Relaxed structures: amorphous W56P19Cu15Si10

A learned potential made each cell by melting and quenching, and DFT then relaxed it at 0 K.

A cell of the glass, with its volume free (15 Cu, 19 P, 10 Si and 56 W atoms), relaxed in r2SCAN:
100
Lattice="11.3745 0 0 0 11.3745 0 0 0 11.3745" pbc="T T T"
W 0.718 4.339 0.244
W 6.177 5.761 0.247
W 1.249 8.749 0.167
P 10.271 9.021 0.304
Si 10.967 6.634 0.391
W 9.691 0.421 0.495
P 3.315 10.001 0.474
W 9.115 4.761 0.699
P 7.172 11.077 0.75
W 3.547 5.211 0.756
W 1.198 11.218 1.271
P 6.674 7.845 1.418
W 7.897 2.186 1.524
P 3.9 2.983 1.745
W 5.45 1.142 1.84
W 10.749 2.647 1.83
W 8.583 9.487 1.922
W 1.706 6.658 1.964
W 5.376 9.69 1.974
W 6.093 4.117 2.303
Cu 8.1 6.331 2.365
P 10.558 10.637 2.531
P 3.263 0.222 2.734
W 10.785 5.366 2.738
W 2.783 9.176 2.684
Cu 1.621 1.858 2.844
W 4.809 6.611 2.807
W 2.509 4.366 3.117
Si 9.849 7.691 3.132
Si 7.086 11.045 3.418
W 8.74 3.86 3.585
W 9.346 0.956 3.687
W 6.993 8.396 3.945
W 4.017 2.197 4.098
W 6.75 2.058 4.242
P 6.78 5.776 4.164
P 4.581 8.652 4.219
W 0.743 10.946 4.222
W 11.131 2.875 4.375
W 2.883 6.815 4.577
Si 0.876 5.297 4.728
Cu 8.865 6.306 4.824
P 1.538 8.796 4.831
W 9.561 9.609 4.782
W 4.827 4.665 4.989
Cu 11.155 7.301 5.017
Cu 3.288 10.887 5.052
Si 1.784 1.564 5.247
Si 5.278 0.509 5.624
W 7.868 11.305 5.917
W 2.451 3.957 6.026
W 8.859 2.57 6.117
W 5.81 7.085 6.092
Cu 5.261 9.635 6.092
W 10.705 0.276 6.337
P 6.55 3.446 6.307
W 10.497 4.876 6.32
P 7.736 8.814 6.271
Cu 3.065 8.556 6.604
Cu 0.448 2.562 6.791
Si 3.731 1.887 6.857
Cu 7.928 5.182 6.926
W 0.335 9.129 6.903
Si 3.721 6.037 7.006
P 10.113 7.082 7.23
W 1.274 6.541 7.37
W 6.241 1.502 7.689
Cu 4.618 3.835 7.815
Cu 9.391 9.816 7.751
P 1.462 11.14 7.832
W 3.922 10.919 7.955
Si 10.169 3.24 8.173
Si 6.053 5.777 8.237
W 6.763 10.193 8.208
W 7.911 7.561 8.318
W 8.974 0.866 8.444
W 1.25 4.254 8.525
Cu 7.834 3.28 8.588
W 4.735 8.079 8.562
Cu 0.325 1.555 8.896
W 2.127 8.947 8.993
W 10.464 5.446 9.398
W 10.716 8.076 9.367
P 4.652 1.169 9.594
Cu 4.237 5.557 9.592
Cu 7.901 5.337 9.664
W 11.159 10.609 9.812
W 2.332 0.084 10.202
W 7.064 1.225 10.216
W 1.701 6.472 10.221
P 6.494 8.339 10.152
W 8.438 9.956 10.22
P 2.721 3.82 10.29
W 9.718 2.712 10.541
W 5.307 10.4 10.599
P 7.277 3.566 10.946
W 4.896 3.108 10.981
W 8.557 7.32 11.127
P 0.621 1.748 11.173
W 4.03 7.69 11.278

A cell of the glass, with its volume free (15 Cu, 19 P, 10 Si and 56 W atoms), relaxed in r2SCAN:
100
Lattice="11.4029 0 0 0 11.4029 0 0 0 11.4029" pbc="T T T"
Si 3.967 7.188 0.039
W 2.51 4.648 0.128
W 8.932 6.477 0.127
P 6.167 2.585 0.241
W 7.944 1.037 0.409
Cu 11.197 3.994 0.474
W 5.24 0.238 0.703
W 10.481 1.359 0.691
W 0.85 10.634 0.667
P 11.22 6.183 0.763
Cu 1.641 7.422 0.943
W 1.545 1.97 0.962
W 5.126 4.617 1.098
P 2.929 0.053 1.527
Cu 8.848 3.718 1.472
P 8.071 8.468 1.65
W 9.639 10.424 1.883
W 3.916 2.375 1.989
Cu 2.877 9.243 2.036
W 5.65 8.742 2.238
W 10.325 7.777 2.308
P 2.917 4.538 2.51
W 3.73 6.772 2.464
Si 11.123 2.952 2.634
P 8.831 5.789 2.631
P 6.239 6.136 2.583
W 6.405 2.299 2.661
W 7.201 10.826 2.681
W 0.735 5.305 2.822
P 0.486 9.572 2.783
W 8.89 1.622 3.152
W 0.166 0.509 3.309
W 4.561 11.174 3.279
Cu 1.48 7.718 3.632
W 1.987 2.83 3.918
W 4.936 4.462 3.958
W 9.44 4.043 4.205
Si 3.632 8.918 4.221
W 8.231 8.606 4.291
W 10.317 6.484 4.625
W 5.438 7.251 4.584
P 2.148 0.539 4.697
Si 6.818 0.746 4.683
W 7.488 5.758 4.732
Si 9.394 11.173 4.663
W 4.368 1.822 4.925
Cu 2.932 6.264 4.979
W 10.878 9.189 4.951
W 11.001 2.197 5.334
W 6.812 3.176 5.301
W 5.981 9.762 5.274
W 0.774 4.524 5.661
Si 3.263 3.962 5.86
Si 0.96 7.268 5.909
W 3.586 10.741 6.121
W 8.679 1.666 6.41
P 1.24 9.875 6.517
W 5 5.585 6.667
W 7.019 7.595 6.74
Cu 4.236 8.242 6.731
W 8.516 9.96 6.688
W 9.332 4.431 6.836
W 10.915 0.131 6.87
W 2.125 1.914 6.859
Cu 9.639 7.468 6.925
W 6.21 0.605 7.047
P 6.93 4.415 7.408
W 4.932 2.913 7.691
W 0.252 5.848 7.822
Si 3.063 6.596 7.909
W 11.249 2.895 7.979
P 3.854 0.656 8.118
Cu 1.514 8.225 8.102
W 2.625 4.209 8.374
W 10.697 9.495 8.433
W 6.06 9.652 8.384
P 5.609 7.252 8.617
Cu 3.412 9.567 8.676
W 8.492 0.153 8.867
Cu 7.759 5.931 8.98
W 8.302 8.593 9.14
Si 10.025 6.844 9.307
W 7.23 2.991 9.399
W 11.389 0.58 9.54
W 5.866 0.721 9.627
Cu 9.754 4.457 9.643
Si 1.751 2.3 9.759
P 0.667 4.577 9.792
W 4.718 5.388 9.766
P 1.331 9.868 9.819
P 9.527 2.163 9.97
Cu 2.092 6.691 9.972
W 3.012 0.169 10.424
W 4.114 2.731 10.455
P 4.798 9.601 10.637
P 9.65 10.358 10.753
Cu 6.398 7.334 10.926
P 7.093 4.918 11.036
Cu 11.002 8.371 11.028
W 7.209 9.902 11.257

A cell of the glass, with its volume free (15 Cu, 19 P, 10 Si and 56 W atoms), relaxed in r2SCAN:
100
Lattice="11.3956 0 0 0 11.3956 0 0 0 11.3956" pbc="T T T"
W 8.682 9.434 0.039
W 3.412 5.212 0.117
W 6.816 4.201 0.27
W 1.685 3.114 0.378
Cu 6.264 10.542 0.453
W 9.896 4.892 0.621
Cu 8.409 0.519 0.838
P 3.354 7.621 0.836
W 10.764 1.732 0.977
Cu 4.5 2.859 1.02
P 4.364 0.28 1.057
W 1.906 0.26 1.312
W 0.959 6.007 1.516
W 1.251 8.706 1.457
P 7.238 7.897 1.627
Si 8.585 3.041 1.75
W 5.214 6.514 1.831
W 9.767 7.668 1.801
W 10.67 10.586 1.902
W 3.9 9.412 2.315
Si 5.798 3.955 2.523
W 7.789 5.663 2.471
W 0.149 3.616 2.614
W 7.996 9.95 2.558
P 2.347 2.383 2.704
W 3.071 4.755 2.655
Si 10.304 5.709 3.241
W 3.891 0.544 3.41
W 8.984 1.26 3.385
Cu 0.398 1.15 3.466
P 5.871 10.601 3.526
W 2.923 7.415 3.758
W 5.964 8.178 3.85
W 1.655 10.215 3.756
W 0.214 8.026 3.922
P 9.909 9.877 4.042
P 6.751 1.873 4.152
Cu 0.966 5.523 4.327
W 4.513 2.88 4.445
W 5.407 5.537 4.396
W 8.634 7.709 4.395
Cu 1.703 3.234 4.766
P 8.364 5.094 4.78
W 10.265 3.404 4.899
P 3.076 5.186 5.115
W 7.808 10.54 5.224
W 4.171 9.969 5.282
W 10.389 0.459 5.488
Cu 10.373 6.141 5.711
W 2.128 0.609 5.778
Cu 6.704 3.621 5.844
Cu 8.178 1.73 5.942
P 6.513 7.044 5.917
P 4.516 0.979 6.05
W 4.062 7.179 6.225
W 1.824 8.971 6.238
W 10.543 9.12 6.315
P 0.444 2.214 6.384
Cu 2.891 3.645 6.897
Si 5.055 4.713 6.895
W 8.114 8.546 6.947
Cu 8.711 4.212 6.965
W 6.274 11.301 7.258
P 5.117 9.251 7.358
Si 8.978 11.038 7.431
W 11.337 4.313 7.47
W 0.383 11.24 7.628
P 2.012 6.993 7.77
W 9.918 1.974 8.01
Si 7.334 2.188 8.091
Cu 4.829 2.353 8.111
W 11.052 7.01 8.058
W 3.308 11.08 8.053
P 8.335 6.342 8.254
W 6.104 7.205 8.39
W 1.535 2.076 8.591
W 3.785 5.698 8.753
Cu 3.683 8.479 8.796
W 6.735 4.49 8.885
Cu 9.772 9.307 8.896
W 1.047 9.203 8.969
W 9.594 4.809 9.399
P 7.546 8.783 9.432
W 7.793 0.058 9.63
P 3.076 3.616 9.587
Si 5.262 11.087 9.732
W 0.991 4.932 9.873
Si 1.553 0.043 10.089
W 10.481 0.229 10.177
Si 11.033 2.857 10.155
Si 5.967 2.227 10.315
W 2.016 7.268 10.347
W 3.562 1.433 10.449
W 8.51 2.524 10.488
P 5.524 5.923 10.479
W 10.714 7.203 10.69
W 7.909 6.686 10.917
Cu 5.504 8.333 10.859
W 3.228 9.833 10.954
P 11.078 9.511 11.152

A cell of the glass, with its volume free (15 Cu, 19 P, 10 Si and 56 W atoms), relaxed in r2SCAN:
100
Lattice="11.4471 0 0 0 11.4471 0 0 0 11.4471" pbc="T T T"
Cu 3.012 9.153 0.234
W 11.033 6.813 0.306
W 5.979 8.273 0.257
W 9.76 11.132 0.39
W 8.702 8.27 0.525
Si 7.32 10.471 0.542
W 5.202 2.364 0.734
Cu 8.219 1.907 0.949
W 10.888 2.07 0.912
Si 3.532 4.236 0.938
P 7.171 3.903 0.992
W 0.972 11.053 1.052
P 1.71 7.574 1.279
W 1.024 4.139 1.612
W 3.479 0.29 1.817
W 7.407 6.154 1.861
P 4.609 9.631 1.863
P 5.204 6.886 2.152
W 11.109 9.032 2.199
P 1.313 1.616 2.297
W 9.576 4.373 2.251
Si 8.777 10.107 2.389
Cu 5.287 4.45 2.594
W 2.996 6.094 2.768
Cu 0.332 6.372 2.776
W 6.711 8.862 2.8
W 2.388 9.282 2.867
P 5.195 1.55 3.025
W 3.056 2.979 3.058
W 9.329 7.316 3.13
P 9.238 2.1 3.153
W 10.663 0.115 3.27
W 0.028 2.901 3.99
P 7.955 5.171 4.008
W 4.626 10.735 4.12
W 2.057 0.38 4.245
W 4.289 8.034 4.349
Si 10.682 5.331 4.382
Si 1.416 7.594 4.564
W 8.952 9.439 4.71
Cu 8.457 0.667 4.847
Si 4.432 5.355 4.753
W 6.799 7.144 4.788
W 1.776 5.049 4.856
Cu 4.848 2.691 5.031
W 0.321 9.807 5.085
P 6.5 9.541 5.157
W 8.996 3.465 5.264
P 0.004 1.048 5.577
Si 2.794 9.656 5.562
P 7.049 2.253 5.865
W 2.09 2.667 5.901
W 9.061 6.444 5.918
W 6.551 4.674 6.011
Si 3.801 0.758 6.171
W 6.223 0.1 6.45
Cu 2.68 7.14 6.527
P 10.146 8.557 6.509
Cu 10.931 4.677 6.555
Cu 5.028 6.805 6.731
Cu 0.284 6.981 6.93
W 3.836 4.306 6.968
W 9.964 11.146 6.95
W 1.561 11.386 7.144
P 7.253 6.852 7.386
Cu 6.146 9.025 7.46
W 11.138 2.413 7.649
W 5.492 2.442 7.754
W 8.471 1.706 7.866
W 8.499 4.437 7.945
W 1.543 4.891 8.037
P 2.685 9.343 8.073
P 7.669 10.865 8.172
W 0.086 9.45 8.268
W 4.405 11.059 8.436
W 2.516 2.003 8.559
P 3.568 6.192 8.555
W 6.06 5.355 8.842
W 10.647 5.474 9.134
W 1.523 7.576 9.322
Cu 7.383 7.887 9.481
W 9.315 9.97 9.542
P 5.298 9.116 9.605
W 11.358 0.647 9.735
W 3.845 4.003 9.849
P 9.658 7.551 9.794
Si 4.661 1.582 9.91
W 9.421 2.808 10.002
W 6.729 3.172 10.018
W 2.155 10.916 10.009
W 0.812 3.377 10.13
Cu 7.623 0.652 10.264
Cu 4.031 7.281 10.377
W 8.209 5.516 10.707
Si 0.052 9.304 10.909
W 1.928 5.651 11.07
W 5.026 11.002 11.202
W 2.388 1.866 11.42
P 10.437 4.445 11.436
Cu 5.511 5.489 11.398

A cell of the glass, with its volume free (15 Cu, 19 P, 10 Si and 56 W atoms), relaxed in r2SCAN:
100
Lattice="11.3683 0 0 0 11.3683 0 0 0 11.3683" pbc="T T T"
P 10.256 6.976 0.032
W 2.309 3.442 0.066
P 7.338 9.182 0.313
W 2.867 10.341 0.448
W 1.118 1.156 0.557
Cu 3.993 7.08 0.568
W 4.104 1.72 0.696
W 9.394 4.602 0.786
W 6.693 2.94 0.936
Cu 5.558 10.712 0.984
Cu 9.867 0.109 1.052
Cu 8.307 7.293 1.393
W 4.643 4.427 1.714
Si 7.491 0.612 1.827
W 2.183 5.529 1.752
Cu 11.11 9.134 1.829
Cu 0.322 3.477 1.947
P 6.936 5.259 1.871
Cu 5.764 8.385 1.971
Cu 8.609 9.723 2.141
W 11.093 6.215 2.175
P 8.555 2.78 2.366
W 2.275 8.26 2.404
P 11.2 1.214 2.52
P 3.997 10.044 2.575
W 1.628 10.99 2.849
W 2.703 2.568 2.852
Si 4.32 6.723 2.924
P 5.236 1.789 2.968
Cu 8.453 5.82 3.387
Si 9.618 7.964 3.396
Cu 9.97 3.945 3.623
W 6.141 10.79 3.638
P 1.302 4.526 3.823
W 6.69 3.568 3.856
W 10.414 10.85 3.933
W 8.37 1.329 4.249
W 3.885 4.505 4.325
Cu 6.405 8.059 4.294
W 0.482 8.605 4.29
W 3.51 0.463 4.373
Si 8.263 9.879 4.499
W 0.516 2.144 4.609
Cu 10.622 6.053 4.683
Si 2.748 9.394 4.799
W 2.472 6.766 4.972
P 5.01 6.473 5.229
Cu 8.54 7.38 5.366
W 5.871 1.172 5.642
Si 7.641 5.134 5.588
P 4.814 10.175 5.64
W 1.07 11.173 5.662
P 10.189 3.207 5.985
P 5.417 3.5 6.024
W 2.976 2.395 6.087
W 1.245 4.588 6.231
W 10.198 9.351 6.25
Si 0.222 6.972 6.461
W 6.961 9.57 6.54
W 9.834 0.761 6.567
W 7.795 2.69 6.676
W 3.993 8.132 6.687
Cu 1.528 8.825 6.81
W 4.045 5.158 7.089
W 6.538 6.904 7.081
W 9.558 5.418 7.174
W 3.194 11.207 7.318
W 0.581 2.042 7.543
P 8.697 7.928 7.661
W 6.528 0.273 8.068
W 6.683 4.61 8.145
W 4.766 2.373 8.199
P 0.111 4.392 8.329
W 2.014 6.585 8.338
W 0.458 10.648 8.275
Si 5.045 9.443 8.355
W 9.042 10.321 8.45
P 8.546 1.396 8.677
W 10.967 7.876 8.681
W 2.438 3.765 8.787
W 4.724 6.868 9.156
W 2.516 9.173 9.243
W 9.511 3.515 9.272
W 7.13 8.654 9.409
W 2.371 1.154 9.468
W 8.73 6.399 9.623
W 10.604 0.846 9.954
W 4.622 11.243 9.959
W 4.883 4.171 10.209
P 5.911 1.818 10.328
Si 7.469 4.394 10.474
W 0.425 5.294 10.52
P 2.874 5.74 10.477
W 7.671 0.071 10.72
Si 4.797 8.819 10.727
P 0.703 10.304 10.706
W 9.745 9.268 10.783
P 10.991 3.042 11.146
Cu 6.387 6.543 11.218
W 1.162 7.902 11.274

A cell of the glass, with its volume free (15 Cu, 19 P, 10 Si and 56 W atoms), relaxed in r2SCAN:
100
Lattice="11.4522 0 0 0 11.4522 0 0 0 11.4522" pbc="T T T"
W 2.001 2.664 0.063
P 8.33 9.167 0.089
W 6.429 7.622 0.31
P 0.224 0.997 0.579
W 6.407 1.744 0.911
P 8.078 5.859 0.911
Cu 1.07 10.289 0.889
Cu 3.569 0.643 1.123
W 4.14 4.258 1.147
W 10.527 5.924 1.333
P 8.761 1.282 1.363
W 10.267 8.744 1.621
W 1.334 7.778 1.817
W 10.983 2.892 1.935
W 8.491 3.669 1.927
W 3.84 6.889 1.975
P 5.416 11.357 2.122
W 7.662 10.166 2.235
Cu 1.572 0.814 2.37
W 1.417 4.996 2.432
Cu 6.216 5.724 2.414
P 2.532 2.907 2.475
Si 5.638 8.539 2.517
W 3.37 9.832 2.529
W 10.328 11.369 2.537
Si 5.979 3.448 2.787
W 8.618 6.888 3.05
Si 0.775 9.699 3.282
W 7.343 1.39 3.541
W 4.26 1.682 3.498
W 10.477 4.691 3.944
W 3.975 4.819 3.945
P 2.365 6.905 3.984
W 11.399 7.12 4.028
Cu 0.971 2.759 4.184
W 9.795 2.134 4.337
W 5.53 10.564 4.267
W 9.831 9.095 4.375
W 7.919 4.095 4.459
W 7.183 8.505 4.631
W 1.813 0.097 4.746
W 4.52 7.717 4.711
Si 6.304 5.972 4.877
P 10.797 11.372 4.931
Cu 1.566 5.08 5.133
W 8.339 11.028 5.168
Si 3.326 9.764 5.26
W 5.657 3.111 5.405
W 8.827 6.471 5.725
P 6.447 0.883 5.83
Cu 0.863 9.315 5.777
W 3.023 3.006 5.858
W 4.092 0.714 6.24
P 11.12 5.647 6.239
W 9.337 3.889 6.677
W 4.277 5.579 6.67
Cu 10.007 1.227 6.836
W 0.434 3.247 6.843
Cu 10.615 7.988 6.795
W 5.616 9.948 6.814
P 1.486 0.966 6.905
Cu 6.805 4.879 6.932
Si 8.426 9.112 6.88
W 6.454 7.462 7.02
P 3.868 8.046 7.126
P 7.408 2.543 7.271
P 2.456 4.401 7.731
W 2.779 10.327 7.709
W 7.786 0.087 7.767
Si 1.089 8.358 7.981
W 5.124 3.112 8.125
P 8.389 6.098 8.1
W 2.814 1.907 8.599
Cu 2.228 6.568 8.846
W 5.295 0.122 8.913
Si 10.178 2.837 8.89
P 9.904 8.594 8.974
P 9.734 0.584 9.189
Cu 8.111 4.103 9.175
W 6.153 6.152 9.278
W 4.754 8.676 9.325
W 7.298 9.158 9.269
W 0.925 3.886 9.523
Cu 0.544 1.103 9.763
Si 6.914 2.168 9.796
W 3.729 4.511 9.781
P 1.356 9.815 9.808
W 8.9 6.853 10.338
W 3.085 11.263 10.277
P 11.071 5.665 10.37
W 7.844 0.034 10.738
W 4.523 2.117 10.691
Cu 10.584 10.522 10.708
W 0.268 7.986 10.758
Si 4.338 6.558 10.936
Cu 9.896 3.841 11.06
W 6.419 4.383 11.248
W 1.921 5.796 11.418
W 3.073 8.656 11.427
W 5.434 10.399 11.384
